Relaxed point defects in AgBaSF (P4/nmm)

Each is one defect in a periodic cell, named by the atoms that it adds and removes. Nearby atoms may have rearranged, and its site needn't be the most stable one. Unless it was free, the lattice is the bulk crystal's, which may come from another functional.

One S vacancy (Ag12Ba12F12S11, charge -2), relaxed in r2SCAN:
47
Lattice="-4.2448 8.4895 0 0 -4.2448 -9.3704 -8.4895 -8.4895 0" pbc="T T T"
Ag -1.064 -3.173 -9.365
Ag -7.532 -5.401 -9.313
Ag -9.566 -3.289 -9.308
Ag -5.274 -3.101 -9.323
Ag -7.314 -0.982 -9.313
S -5.305 3.217 -7.752
S -9.541 -9.57 -7.746
S -5.31 -5.301 -7.747
S -9.549 -1.075 -7.744
S -5.36 -1.176 -7.477
S -9.491 -5.196 -7.445
Ba -3.182 1.078 -6.392
Ba -7.443 -7.444 -6.273
Ba -11.681 -3.183 -6.266
Ba -3.166 -3.174 -6.255
Ba -7.409 1.062 -6.306
Ba -7.431 -3.194 -6.164
F -9.57 -7.452 -4.707
F -5.302 -7.424 -4.727
F -3.185 -5.315 -4.702
F -7.441 -1.022 -4.655
F -3.153 -1.019 -4.71
F -5.287 1.075 -4.736
F -7.389 -5.358 -4.633
F -5.272 -3.227 -4.645
F -9.617 -3.15 -4.563
F -11.679 -1.083 -4.619
F -3.204 3.21 -4.634
F -5.273 5.306 -4.612
Ba -5.295 -1.043 -3.154
Ba -9.534 -5.332 -3.134
Ba -5.272 -5.337 -3.08
Ba -9.516 -1.002 -3.08
Ba -1.089 -1.041 -3.099
Ba -5.347 3.145 -3.113
S -7.332 -3.244 -1.74
S -3.263 -3.124 -1.723
S -3.149 1.063 -1.652
S -7.464 -7.432 -1.639
S -7.417 1.06 -1.598
Ag -9.688 -3.138 -0.259
Ag -11.588 -1.3 -0.259
Ag -3.26 3.416 -0.255
Ag -5.159 5.257 -0.259
Ag -7.452 -5.258 -0.006
Ag -5.305 -3.181 -0.011
Ag -3.159 -1.099 -0.001

One S vacancy (Ag12Ba12F12S11, charge -1, atomic moments summing to 0.5 μB), loosely relaxed in r2SCAN:
47
Lattice="-4.2448 8.4895 0 0 -4.2448 -9.3704 -8.4895 -8.4895 0" pbc="T T T"
Ag -7.453 -9.515 -9.366
Ag -3.156 -5.336 -9.363
Ag -1.062 -3.175 -9.363
Ag -7.494 -5.384 -9.339
Ag -9.565 -3.241 -9.345
Ag -5.278 -3.143 -9.35
Ag -7.353 -0.999 -9.344
S -9.534 -9.568 -7.735
S -5.306 -5.303 -7.746
S -9.549 -1.073 -7.741
S -5.313 3.214 -7.737
S -9.514 -5.252 -7.615
S -5.332 -1.121 -7.631
Ba -7.435 -7.444 -6.271
Ba -11.673 -3.19 -6.274
Ba -3.174 -3.167 -6.261
Ba -7.411 1.061 -6.293
Ba -3.184 1.079 -6.346
Ba -7.431 -3.192 -6.224
F -9.56 -7.438 -4.701
F -5.302 -7.43 -4.709
F -7.406 -5.334 -4.659
F -3.185 -5.304 -4.694
F -5.293 -3.204 -4.661
F -7.428 -1.045 -4.674
F -3.173 -1.026 -4.695
F -5.297 1.066 -4.714
F -9.592 -3.176 -4.605
F -11.674 -1.091 -4.625
F -3.184 3.211 -4.636
F -5.272 5.309 -4.622
Ba -9.525 -5.332 -3.115
Ba -5.287 -5.323 -3.092
Ba -9.517 -1.023 -3.093
Ba -5.303 -1.048 -3.127
Ba -1.089 -1.035 -3.104
Ba -5.336 3.151 -3.112
S -7.396 -3.215 -1.68
S -3.206 -3.153 -1.676
S -7.439 -7.468 -1.616
S -7.423 1.058 -1.612
S -3.168 1.101 -1.621
Ag -9.714 -3.172 -0.191
Ag -11.636 -1.288 -0.188
Ag -3.217 3.405 -0.175
Ag -5.139 5.292 -0.192
Ag -5.302 -3.185 -0.001

F in place of one S atom (Ag12Ba12F13S11, charge +1), loosely relaxed in r2SCAN:
48
Lattice="-4.2448 8.4895 0 0 -4.2448 -9.3704 -8.4895 -8.4895 0" pbc="T T T"
Ag -7.336 -9.653 -9.369
Ag -9.264 -7.461 -9.214
Ag -11.658 -5.11 -9.193
Ag -3.214 -1.294 -9.192
Ag -5.6 1.073 -9.198
S -9.583 -9.535 -7.793
S -9.566 -5.356 -7.797
S -5.291 -1.015 -7.769
S -5.288 3.159 -7.788
S -5.291 -5.306 -7.727
S -9.548 -1.054 -7.732
Ba -7.403 -7.399 -6.209
Ba -11.665 -3.17 -6.226
Ba -7.413 -3.184 -6.248
Ba -3.207 -3.205 -6.209
Ba -3.171 1.044 -6.221
Ba -7.454 1.06 -6.156
F -7.425 -9.524 -4.741
F -7.439 -5.29 -4.657
F -9.53 -3.213 -4.736
F -5.315 -3.187 -4.671
F -1.074 -3.187 -4.75
F -7.448 -1.082 -4.653
F -3.159 -1.069 -4.659
F -5.297 1.091 -4.654
F -3.167 3.181 -4.716
F -9.537 -7.434 -4.646
F -9.566 1.024 -4.611
F -7.4 3.194 -4.63
Ba -9.589 -5.275 -3.112
Ba -5.304 -5.31 -3.1
Ba -9.627 -1.168 -3.085
Ba -0.987 -1.13 -3.102
Ba -5.302 -1.048 -3.118
Ba -5.233 3.267 -3.097
F -11.716 -3.045 -2.536
S -7.423 1.06 -1.658
S -7.426 -7.503 -1.642
S -7.468 -3.212 -1.635
S -3.136 -3.157 -1.638
S -3.181 1.145 -1.649
Ag -5.293 -3.179 -0.016
Ag -7.352 -1.038 -0.002
Ag -3.264 -0.956 -0.01
Ag -9.476 1.052 -0.021
Ag -5.384 1.058 -0.026
Ag -1.054 1.053 -0.034
Ag -7.505 3.15 -0.002

F in place of one Ag atom (Ag11Ba12F13S12, charge -2), loosely relaxed in r2SCAN:
48
Lattice="-4.2448 8.4895 0 0 -4.2448 -9.3704 -8.4895 -8.4895 0" pbc="T T T"
Ag -7.128 -9.978 -9.356
Ag -8.197 -4.533 -9.345
S -5.327 -8.853 -8.12
S -9.591 -5.864 -7.921
S -9.526 -9.724 -7.781
S -5.305 3.124 -7.767
S -5.258 -5.108 -7.683
S -5.293 -1.04 -7.748
F -9.404 -3.08 -7.449
Ba -7.412 -7.458 -6.265
Ba -11.576 -3.281 -6.336
Ba -3.135 -3.197 -6.269
Ba -3.19 0.981 -6.325
Ba -7.451 1.11 -6.316
Ba -7.363 -3.166 -6.148
F -11.627 -1.117 -4.755
F -9.558 -7.502 -4.726
F -7.387 -5.359 -4.696
F -3.156 -1.069 -4.703
F -7.429 -0.982 -4.713
F -9.536 1.065 -4.67
F -5.3 1.061 -4.734
F -3.144 3.109 -4.74
F -7.409 3.183 -4.678
F -5.262 5.266 -4.731
F -9.553 -3.226 -4.602
F -5.193 -3.187 -4.613
Ba -1.029 -1.117 -3.151
Ba -9.53 -5.386 -3.142
Ba -9.552 -1.072 -3.111
Ba -5.286 -1.022 -3.138
Ba -5.265 3.181 -3.149
Ba -5.273 -5.316 -3.045
S -7.431 -3.192 -1.947
S -7.455 -7.515 -1.685
S -3.107 -3.148 -1.715
S -7.356 1.132 -1.708
S -3.167 5.239 -1.679
S -3.179 1.04 -1.647
Ag -9.125 -3.553 -0.133
Ag -6.012 -2.504 -0.061
Ag -3.334 -1.189 -0.061
Ag -11.583 -1.081 -0.064
Ag -5.311 5.276 -0.063
Ag -1.068 0.901 -0.037
Ag -5.362 1.118 -0.001
Ag -7.528 3.17 -0.018
Ag -3.117 3.192 -0.04

F in place of one Ag atom (Ag11Ba12F13S12, charge -1, atomic moments summing to 0.7 μB), relaxed in r2SCAN:
48
Lattice="-4.2448 8.4895 0 0 -4.2448 -9.3704 -8.4895 -8.4895 0" pbc="T T T"
Ag -8.448 -4.294 -9.341
S -5.394 -8.715 -8.448
S -9.524 -9.666 -7.793
S -5.321 -1.125 -7.775
S -5.27 3.092 -7.76
S -9.549 -5.627 -7.705
S -5.189 -5.232 -7.647
F -9.377 -2.539 -7.315
Ba -11.553 -3.314 -6.341
Ba -3.097 -3.243 -6.264
Ba -7.415 1.033 -6.312
Ba -3.17 0.966 -6.336
Ba -7.407 -7.517 -6.238
Ba -7.356 -3.3 -6.136
F -11.598 -1.162 -4.762
F -9.553 -7.531 -4.722
F -7.403 -1.077 -4.746
F -3.121 -1.103 -4.738
F -9.507 1.013 -4.7
F -5.276 1.019 -4.745
F -7.384 3.125 -4.69
F -3.132 3.076 -4.73
F -5.217 5.239 -4.745
F -7.372 -5.436 -4.626
F -9.525 -3.31 -4.587
F -5.185 -3.255 -4.643
Ba -9.52 -1.12 -3.157
Ba -5.244 -1.084 -3.189
Ba -9.543 -5.436 -3.104
Ba -0.996 -1.145 -3.149
Ba -5.242 3.153 -3.149
Ba -5.246 -5.351 -3.015
S -7.445 -3.214 -1.862
S -3.035 -3.165 -1.78
S -7.423 -7.534 -1.673
S -7.341 1.094 -1.731
S -3.18 0.999 -1.639
S -3.121 5.218 -1.636
Ag -9.352 -3.301 -0.103
Ag -3.273 -1.238 -0.093
Ag -11.482 -1.053 -0.07
Ag -7.409 3.269 -0.051
Ag -5.245 5.309 -0.064
Ag -7.43 -5.582 -0.031
Ag -6.223 -2.252 -0.038
Ag -5.418 0.936 -0.002
Ag -1.082 0.863 -0.035
Ag -3.19 3.093 0

F in place of one Ba atom (Ag12Ba11F13S12, charge -3), loosely relaxed in r2SCAN:
48
Lattice="-4.2448 8.4895 0 0 -4.2448 -9.3704 -8.4895 -8.4895 0" pbc="T T T"
Ag -5.14 -3.186 -9.357
Ag -1.145 -3.204 -9.354
Ag -3.182 -0.976 -9.354
Ag -11.641 -5.078 -9.311
Ag -7.319 -1.404 -9.256
Ag -7.398 -9.913 -9.106
S -9.412 -5.403 -7.923
S -9.562 -9.483 -7.826
S -5.28 3.223 -7.754
S -5.304 -5.321 -7.714
S -9.512 -1.102 -7.722
S -5.201 -1.136 -7.683
Ba -7.367 1.027 -6.467
Ba -7.59 -3.277 -6.298
Ba -3.099 1.332 -6.343
Ba -7.373 -7.55 -6.25
Ba -3.044 -3.146 -6.213
F -3.082 -0.778 -4.971
F -5.473 -3.244 -4.941
F -7.39 -1.036 -4.817
F -9.44 1.08 -4.757
F -5.29 1.102 -4.798
F -7.346 3.066 -4.848
F -5.136 5.279 -4.783
F -9.488 -7.419 -4.726
F -7.358 -5.399 -4.7
F -7.4 -9.373 -4.501
F -9.382 -3.239 -4.521
F -3.104 3.021 -4.472
F -3.317 -2.941 -3.673
Ba -5.175 -1.111 -3.378
Ba -1.112 -1.187 -3.267
Ba -5.134 -5.197 -3.237
Ba -9.498 -1.066 -3.194
Ba -5.281 3.288 -3.219
Ba -9.475 -5.34 -3.105
S -7.284 -3.142 -1.82
S -7.337 1.03 -1.776
S -7.345 -7.388 -1.701
S -3.157 1.004 -1.708
S -3.06 5.313 -1.644
S -3.076 -3.38 -0.989
Ag -9.218 -3.272 -0.122
Ag -7.238 -1.02 -0.097
Ag -3.221 -1.031 -0.052
Ag -9.45 1.001 -0.057
Ag -5.501 -3.333 -0.037
Ag -5.012 5.473 -0.044

S in place of one F atom (Ag12Ba12F11S13, charge -1), loosely relaxed in r2SCAN:
48
Lattice="-4.2448 8.4895 0 0 -4.2448 -9.3704 -8.4895 -8.4895 0" pbc="T T T"
Ag -7.439 -9.525 -9.354
Ag -11.681 -5.333 -9.36
Ag -7.411 -5.298 -9.359
Ag -7.411 -1.03 -9.357
Ag -9.529 -3.16 -9.303
S -9.583 -9.543 -7.781
S -9.548 -5.339 -7.802
S -9.529 -1.015 -7.781
S -5.279 -1.046 -7.753
S -5.349 3.16 -7.751
S -5.266 -5.308 -7.747
Ba -7.423 -7.419 -6.284
Ba -11.817 -3.178 -6.349
Ba -7.28 -3.178 -6.321
Ba -3.196 -3.179 -6.265
Ba -7.421 1.054 -6.26
Ba -3.192 1.058 -6.281
F -7.527 -9.437 -4.69
F -9.578 -7.463 -4.725
F -5.282 -7.397 -4.707
F -7.321 -5.406 -4.672
F -3.179 -5.3 -4.687
S -9.568 -3.195 -4.699
F -5.249 -3.189 -4.655
F -1.117 -3.19 -4.678
F -3.179 -1.057 -4.696
F -7.327 -0.971 -4.674
F -5.304 1.053 -4.692
F -3.29 3.089 -4.704
Ba -5.296 -5.296 -3.091
Ba -5.294 -1.056 -3.111
Ba -1.061 -1.074 -3.114
Ba -5.303 3.172 -3.114
Ba -9.554 -5.458 -3.034
Ba -9.541 -0.911 -3.024
S -3.169 -3.183 -1.662
S -7.428 -7.432 -1.551
S -7.374 -3.167 -1.603
S -3.209 1.018 -1.616
S -7.391 1.1 -1.596
S -3.225 5.288 -1.617
Ag -9.546 -3.168 -0.072
Ag -5.3 -3.186 -0.014
Ag -3.192 -1.109 -0.007
Ag -1.092 1.031 -0.005
Ag -5.289 1.061 -0.003
Ag -3.181 3.186 -0.013
Ag -5.296 5.3 -0.033

S in place of one Ag atom (Ag11Ba12F12S13, charge +1), loosely relaxed in r2SCAN:
48
Lattice="-4.2448 8.4895 0 0 -4.2448 -9.3704 -8.4895 -8.4895 0" pbc="T T T"
Ag -3.174 -5.379 -9.354
Ag -5.245 -3.175 -9.357
Ag -1.111 -3.204 -9.367
Ag -3.168 -1.007 -9.359
Ag -11.644 -5.357 -9.275
Ag -7.478 -5.376 -9.274
Ag -7.43 -9.412 -9.229
Ag -7.434 -0.946 -9.228
S -9.537 -9.613 -7.772
S -5.308 -1.074 -7.771
S -5.296 3.161 -7.755
S -9.558 -5.416 -7.705
S -5.309 -5.275 -7.741
S -9.55 -0.939 -7.656
Ba -11.645 -3.219 -6.299
Ba -7.474 -3.191 -6.322
Ba -3.164 -3.193 -6.288
Ba -7.448 -7.427 -6.21
Ba -3.167 1.032 -6.22
Ba -7.416 1.074 -6.223
F -5.322 -3.134 -4.779
F -7.456 -5.285 -4.694
F -9.557 -3.23 -4.714
F -11.677 -1.095 -4.673
F -7.417 -1.073 -4.678
F -3.173 -1.103 -4.676
F -7.389 3.2 -4.688
F -3.18 3.171 -4.682
F -5.287 5.268 -4.712
F -9.542 -7.478 -4.592
F -9.544 1.049 -4.631
F -5.314 1.034 -4.62
Ba -5.306 -5.22 -3.239
Ba -9.543 -1.153 -3.158
Ba -9.56 -5.31 -3.118
Ba -5.293 -1.114 -3.126
Ba -1.07 -1.146 -3.121
Ba -5.285 3.186 -3.115
S -7.421 -3.241 -1.652
S -3.182 5.27 -1.667
S -3.182 -3.237 -1.645
S -3.182 1.018 -1.61
S -7.232 -7.518 -1.509
S -7.63 0.982 -1.472
S -9.57 1.617 -0.61
Ag -9.573 -3.152 -0.024
Ag -5.317 -3.098 -0.009
Ag -5.267 5.326 -0.015

S in place of one Ba atom (Ag12Ba11F12S13, charge -2), loosely relaxed in r2SCAN:
48
Lattice="-4.2448 8.4895 0 0 -4.2448 -9.3704 -8.4895 -8.4895 0" pbc="T T T"
Ag -5.397 1.091 -9.368
Ag -5.297 -3.114 -9.293
Ag -7.412 -0.986 -9.348
Ag -3.231 -1.049 -9.322
Ag -1.122 -3.152 -9.25
Ag -7.46 -9.632 -9.148
S -9.484 -0.883 -7.765
S -5.517 3.154 -7.76
S -9.634 -9.545 -7.703
S -9.082 -5.781 -7.733
S -5.348 -1.018 -7.695
S -5.321 -5.232 -7.632
S -10.512 -4.294 -7.528
Ba -7.596 -3.199 -6.272
Ba -3.202 1.275 -6.316
Ba -3.151 -3.136 -6.228
Ba -7.465 1.116 -6.248
Ba -7.349 -7.674 -6.088
F -9.591 -7.425 -4.696
F -7.441 -5.359 -4.7
F -5.371 -3.142 -4.728
F -7.451 -1.02 -4.7
F -3.243 -0.923 -4.747
F -5.357 1.118 -4.701
F -3.229 -5.276 -4.648
F -9.5 1.058 -4.569
F -9.355 -3.157 -4.45
F -1.285 -3.136 -4.501
F -3.228 3.043 -4.486
F -11.681 -0.993 -4.361
Ba -5.334 -1.012 -3.192
Ba -9.595 -5.288 -3.133
Ba -5.36 -5.242 -3.14
Ba -1.147 -1.023 -3.116
Ba -5.331 3.245 -3.119
Ba -9.541 -1.075 -3.024
S -7.525 -7.306 -1.662
S -3.249 -3.143 -1.674
S -7.381 -3.161 -1.643
S -7.466 1.095 -1.588
S -3.266 1.094 -1.615
S -3.209 5.371 -1.521
Ag -9.572 1.283 -0.172
Ag -9.518 -3.378 -0.144
Ag -11.932 -0.972 -0.141
Ag -7.239 -0.998 -0.103
Ag -5.33 -3.125 -0.003
Ag -3.304 -1.016 -0.011

S in place of one Ba atom (Ag12Ba11F12S13, charge -4), loosely relaxed in r2SCAN:
48
Lattice="-4.2448 8.4895 0 0 -4.2448 -9.3704 -8.4895 -8.4895 0" pbc="T T T"
Ag -3.22 -5.315 -9.368
Ag -7.432 -5.217 -9.368
Ag -7.449 -1.045 -9.355
Ag -7.472 -9.662 -9.289
Ag -9.421 -7.457 -9.322
Ag -5.379 -7.348 -9.311
Ag -5.286 -3.175 -9.299
Ag -3.129 -1.051 -9.333
Ag -5.31 1.054 -9.326
S -11.687 -3.444 -7.975
S -5.327 -1.094 -7.696
S -9.366 -0.826 -7.698
S -9.14 -5.578 -7.578
S -5.293 -5.24 -7.649
S -1.317 -0.836 -7.596
S -5.681 2.898 -7.606
Ba -7.547 -3.193 -6.288
Ba -3.064 -3.151 -6.257
Ba -3.205 1.348 -6.289
Ba -7.438 1.029 -6.17
Ba -7.393 -7.614 -6.131
F -9.613 -7.402 -4.68
F -7.363 -5.27 -4.728
F -5.297 -3.134 -4.721
F -3.23 -0.946 -4.685
F -11.668 -1.135 -4.558
F -7.39 -1.084 -4.586
F -9.479 1.063 -4.609
F -5.319 1.062 -4.576
F -7.444 3.198 -4.604
F -9.36 -3.168 -4.515
F -1.257 -3.185 -4.486
F -3.208 3.082 -4.419
Ba -1.049 -1.03 -3.16
Ba -9.513 -5.277 -3.141
Ba -5.336 -5.263 -3.112
Ba -9.592 -1.085 -3.085
Ba -5.274 -1.065 -3.091
Ba -5.314 3.231 -3.07
S -7.411 -7.337 -2.119
S -3.218 -3.168 -1.669
S -7.374 -3.198 -1.625
S -7.432 1.082 -1.619
S -3.163 1.069 -1.571
S -3.216 5.34 -1.582
Ag -11.644 -1.164 -0.084
Ag -9.594 1.029 -0.063
Ag -1.052 0.999 -0.034

S in place of one Ba atom (Ag12Ba11F12S13, charge -1, atomic moments summing to 0.7 μB), loosely relaxed in r2SCAN:
48
Lattice="-4.2448 8.4895 0 0 -4.2448 -9.3704 -8.4895 -8.4895 0" pbc="T T T"
Ag -3.309 -5.27 -9.342
Ag -5.315 -3.092 -9.32
Ag -1.134 -3.102 -9.306
Ag -7.418 -0.991 -9.343
Ag -3.25 -1.035 -9.336
Ag -7.467 -9.59 -9.214
S -5.463 3.179 -7.805
S -9.629 -9.478 -7.738
S -9.126 -5.721 -7.71
S -5.329 -5.262 -7.678
S -5.34 -1.022 -7.683
S -9.491 -0.943 -7.748
S -10.565 -4.294 -7.525
Ba -3.235 1.21 -6.258
Ba -7.512 -3.159 -6.227
Ba -3.135 -3.114 -6.225
Ba -7.454 1.098 -6.246
Ba -7.352 -7.699 -6.085
F -9.59 -7.437 -4.705
F -7.422 -5.365 -4.726
F -3.223 -5.274 -4.683
F -5.339 -3.138 -4.713
F -7.432 -1.011 -4.685
F -3.244 -0.94 -4.72
F -5.367 1.109 -4.684
F -9.492 1.051 -4.589
F -9.339 -3.163 -4.484
F -1.279 -3.13 -4.508
F -3.227 3.034 -4.492
F -11.687 -1.003 -4.365
Ba -9.582 -5.29 -3.153
Ba -5.326 -1.018 -3.154
Ba -5.348 -5.248 -3.149
Ba -9.543 -1.085 -3.05
Ba -1.142 -1.028 -3.102
Ba -5.331 3.252 -3.124
S -7.517 -7.326 -1.655
S -7.394 -3.169 -1.634
S -3.243 -3.147 -1.643
S -7.47 1.082 -1.58
S -3.263 1.091 -1.595
S -3.211 5.381 -1.524
Ag -9.58 1.304 -0.169
Ag -9.549 -3.304 -0.125
Ag -11.926 -0.986 -0.107
Ag -7.275 -1.006 -0.078
Ag -5.347 -3.171 -0.001
Ag -5.401 5.301 -0.001

S in place of one Ba atom (Ag12Ba11F12S13, charge -3, atomic moments summing to 0.7 μB), loosely relaxed in r2SCAN:
48
Lattice="-4.2448 8.4895 0 0 -4.2448 -9.3704 -8.4895 -8.4895 0" pbc="T T T"
Ag -7.418 -0.979 -9.364
Ag -5.354 -3.13 -9.318
Ag -5.335 1.096 -9.349
Ag -7.315 -9.813 -9.053
Ag -0.779 -3.365 -9.117
S -9.662 -9.587 -7.758
S -9.422 -0.706 -7.768
S -5.345 -1.02 -7.698
S -5.616 3.075 -7.717
S -9.139 -5.833 -7.631
S -5.343 -5.182 -7.648
S -10.926 -3.764 -7.602
Ba -7.696 -3.214 -6.298
Ba -3.195 1.272 -6.299
Ba -3.165 -3.12 -6.246
Ba -7.485 1.142 -6.238
Ba -7.389 -7.668 -6.106
F -9.619 -7.454 -4.667
F -7.451 -5.336 -4.701
F -5.402 -3.129 -4.747
F -7.482 -1.017 -4.707
F -3.252 -0.924 -4.731
F -5.373 1.126 -4.687
F -3.263 -5.243 -4.633
F -9.525 1.09 -4.57
F -9.416 -3.165 -4.461
F -1.294 -3.106 -4.526
F -3.232 3.074 -4.514
F -11.715 -1.044 -4.415
Ba -5.353 -1.011 -3.181
Ba -9.605 -5.296 -3.13
Ba -5.4 -5.217 -3.105
Ba -9.585 -1.071 -3.062
Ba -1.133 -1.018 -3.073
Ba -5.333 3.283 -3.14
S -7.55 -7.28 -1.76
S -7.398 -3.095 -1.71
S -3.247 -3.122 -1.692
S -7.472 1.135 -1.665
S -3.323 1.097 -1.66
S -3.235 5.349 -1.558
Ag -9.347 -3.424 -0.072
Ag -5.338 -3.033 -0.061
Ag -9.393 1.024 -0.119
Ag -11.494 -1.221 -0.004
Ag -7.368 -1.039 -0.007
Ag -3.257 -0.94 -0.047
Ag -3.174 3.128 0

S in place of one Ba atom (Ag12Ba11F12S13, charge +1, atomic moments summing to 0.7 μB), loosely relaxed in r2SCAN:
48
Lattice="-4.2448 8.4895 0 0 -4.2448 -9.3704 -8.4895 -8.4895 0" pbc="T T T"
Ag -9.408 -7.44 -9.359
Ag -7.33 -5.266 -9.366
Ag -3.24 -0.997 -9.36
Ag -7.326 -9.514 -9.349
Ag -5.259 -7.403 -9.321
Ag -9.469 -3.147 -9.271
Ag -5.33 -3.1 -9.306
S -9.429 -5.36 -7.854
S -9.614 -9.423 -7.818
S -9.501 -1.043 -7.785
S -5.26 -5.298 -7.748
S -5.314 -1.01 -7.723
S -5.57 2.947 -7.604
S -4.157 4.374 -7.459
Ba -7.395 -7.564 -6.2
Ba -7.479 -3.208 -6.197
Ba -3.156 -3.102 -6.192
Ba -3.16 1.161 -6.201
Ba -7.492 0.978 -6.145
F -9.526 -7.417 -4.722
F -7.368 -5.363 -4.708
F -3.206 -5.306 -4.706
F -5.292 -3.16 -4.679
F -3.187 -0.962 -4.687
F -5.329 1.06 -4.685
F -7.392 -1.086 -4.635
F -9.54 1.05 -4.615
F -7.392 -9.421 -4.513
F -9.372 -3.187 -4.547
F -1.267 -3.17 -4.536
F -3.182 3.017 -4.488
Ba -9.528 -5.277 -3.197
Ba -1.025 -1.053 -3.196
Ba -5.302 3.222 -3.172
Ba -5.281 -5.282 -3.137
Ba -9.543 -1.104 -3.135
Ba -5.272 -1.036 -3.131
S -7.397 -7.385 -1.576
S -7.358 -3.155 -1.58
S -3.161 -3.131 -1.552
S -7.381 1.072 -1.602
S -3.109 1.088 -1.514
S -3.171 5.389 -1.508
Ag -11.49 -1.013 -0.106
Ag -1.025 1.284 -0.08
Ag -3.201 -0.975 -0.037
Ag -7.417 3.211 -0.01
Ag -5.276 5.342 -0.045

Ag in place of one F atom (Ag13Ba12F11S12, charge +2), relaxed in r2SCAN:
48
Lattice="-4.2448 8.4895 0 0 -4.2448 -9.3704 -8.4895 -8.4895 0" pbc="T T T"
Ag -5.23 -7.453 -9.361
Ag -9.627 -7.348 -8.294
S -9.554 -9.68 -7.863
S -5.318 -5.296 -7.855
S -5.277 -1.059 -7.852
S -9.562 -1.085 -7.772
S -5.282 3.194 -7.848
S -9.545 -5.06 -7.738
Ba -7.287 -3.131 -6.452
Ba -11.785 -3.178 -6.428
Ba -3.199 -3.205 -6.369
Ba -7.411 1.09 -6.388
Ba -7.265 -7.435 -6.265
Ba -3.389 1.02 -6.191
F -9.537 -7.62 -4.958
F -5.226 -7.272 -4.79
F -3.18 -5.285 -4.79
F -7.479 -5.211 -4.801
F -1.075 -3.214 -4.813
F -5.301 -3.147 -4.792
F -11.525 -1.148 -4.762
F -7.502 -1.104 -4.798
F -3.138 3.246 -4.783
F -3.219 -1.103 -4.747
F -5.426 1.055 -4.692
Ba -9.543 -5.697 -3.336
Ba -5.262 -5.21 -3.205
Ba -5.312 -1.058 -3.175
Ba -1.074 -1.14 -3.247
Ba -9.493 -0.728 -3.208
Ba -5.357 3.187 -3.192
S -7.245 -3.166 -1.752
S -3.186 1.049 -1.759
S -3.36 5.3 -1.792
S -7.416 -7.433 -1.721
S -3.182 -3.179 -1.688
S -7.417 1.077 -1.661
Ag -9.549 -3.284 -1.492
Ag -1.062 0.951 -0.198
Ag -9.561 1.187 -0.155
Ag -7.454 -5.241 -0.086
Ag -11.614 -1.156 -0.089
Ag -7.478 -1.112 -0.065
Ag -3.198 -1.051 -0.095
Ag -5.266 1.066 -0.12
Ag -7.412 3.202 -0.075
Ag -3.155 3.208 -0.11
Ag -5.356 5.317 -0.019

Ag in place of one S atom (Ag13Ba12F12S11, charge +1), relaxed in r2SCAN:
48
Lattice="-4.2448 8.4895 0 0 -4.2448 -9.3704 -8.4895 -8.4895 0" pbc="T T T"
Ag -9.459 -7.439 -9.294
Ag -11.664 -5.22 -9.29
Ag -3.19 -1.133 -9.297
Ag -5.403 1.076 -9.302
S -9.555 -9.55 -7.767
S -9.552 -5.316 -7.768
S -5.304 -5.305 -7.769
S -9.555 -1.067 -7.758
S -5.303 -1.055 -7.786
S -5.307 3.192 -7.774
Ba -7.405 -7.447 -6.265
Ba -7.432 -3.189 -6.274
Ba -3.184 -3.188 -6.259
Ba -7.441 1.063 -6.29
Ba -3.198 1.084 -6.279
Ba -11.672 -3.174 -6.243
F -9.551 -7.429 -4.744
F -5.297 -7.418 -4.707
F -7.404 -5.314 -4.724
F -3.2 -5.308 -4.719
F -9.557 -3.189 -4.662
F -5.311 -3.187 -4.706
F -7.409 -1.059 -4.727
F -3.207 -1.043 -4.725
F -5.324 1.044 -4.723
F -3.179 3.206 -4.652
F -5.296 5.309 -4.662
F -11.674 -1.076 -4.646
Ba -9.486 -5.359 -3.159
Ba -9.486 -1.01 -3.152
Ba -1.127 -1.005 -3.162
Ba -5.362 3.126 -3.159
Ba -5.308 -5.293 -3.128
Ba -5.308 -1.069 -3.134
S -7.421 -7.483 -1.657
S -7.463 -3.201 -1.655
S -3.149 -3.172 -1.662
S -7.431 1.059 -1.662
S -3.187 1.116 -1.657
Ag -3.184 5.315 -1.535
Ag -7.392 -5.348 -0.026
Ag -5.306 -3.186 -0.023
Ag -7.4 -1.066 -0.014
Ag -3.226 -1.021 -0.039
Ag -5.341 1.044 -0.031
Ag -9.515 1.076 -0.023
Ag -1.058 1.067 -0.032
Ag -7.464 3.184 -0.019

Ag in place of one S atom (Ag13Ba12F12S11, charge -1), loosely relaxed in r2SCAN:
48
Lattice="-4.2448 8.4895 0 0 -4.2448 -9.3704 -8.4895 -8.4895 0" pbc="T T T"
Ag -5.329 -3.23 -9.35
Ag -7.389 -5.274 -9.332
Ag -9.496 -3.145 -9.334
Ag -7.43 -1.105 -9.318
S -9.611 -9.506 -7.863
S -5.247 3.148 -7.867
S -5.285 -5.328 -7.727
S -9.588 -1.049 -7.715
S -5.402 -1.193 -7.556
S -9.461 -5.196 -7.546
Ba -3.173 1.066 -6.386
Ba -7.458 -7.423 -6.251
Ba -11.686 -3.174 -6.261
Ba -3.165 -3.193 -6.293
Ba -7.417 1.051 -6.307
Ba -7.438 -3.192 -6.162
F -5.31 -7.39 -4.758
F -3.194 -5.317 -4.752
F -5.279 1.033 -4.781
F -7.456 -9.552 -4.662
F -9.586 -7.443 -4.696
F -5.263 -3.22 -4.686
F -3.141 -1.056 -4.75
F -7.416 -1.022 -4.685
F -3.197 3.186 -4.693
F -5.298 5.296 -4.674
F -7.431 -5.329 -4.633
F -9.612 -3.153 -4.605
Ba -5.272 -1.067 -3.173
Ba -5.362 3.097 -3.167
Ba -9.561 -5.32 -3.097
Ba -5.295 -5.313 -3.113
Ba -1.091 -1.055 -3.089
Ba -9.5 -0.958 -3.136
S -7.443 -7.328 -1.663
S -7.333 -3.159 -1.698
S -3.27 -3.206 -1.694
S -3.18 0.956 -1.674
S -7.422 1.061 -1.654
Ag -3.181 5.32 -1.542
Ag -9.463 -2.935 -0.101
Ag -11.455 -0.952 -0.074
Ag -3.428 3.101 -0.094
Ag -5.392 5.092 -0.111
Ag -7.458 -5.238 -0.005
Ag -5.301 -3.195 -0.005
Ag -3.164 -1.119 -0.008
Ag -1.075 1.079 -0.003
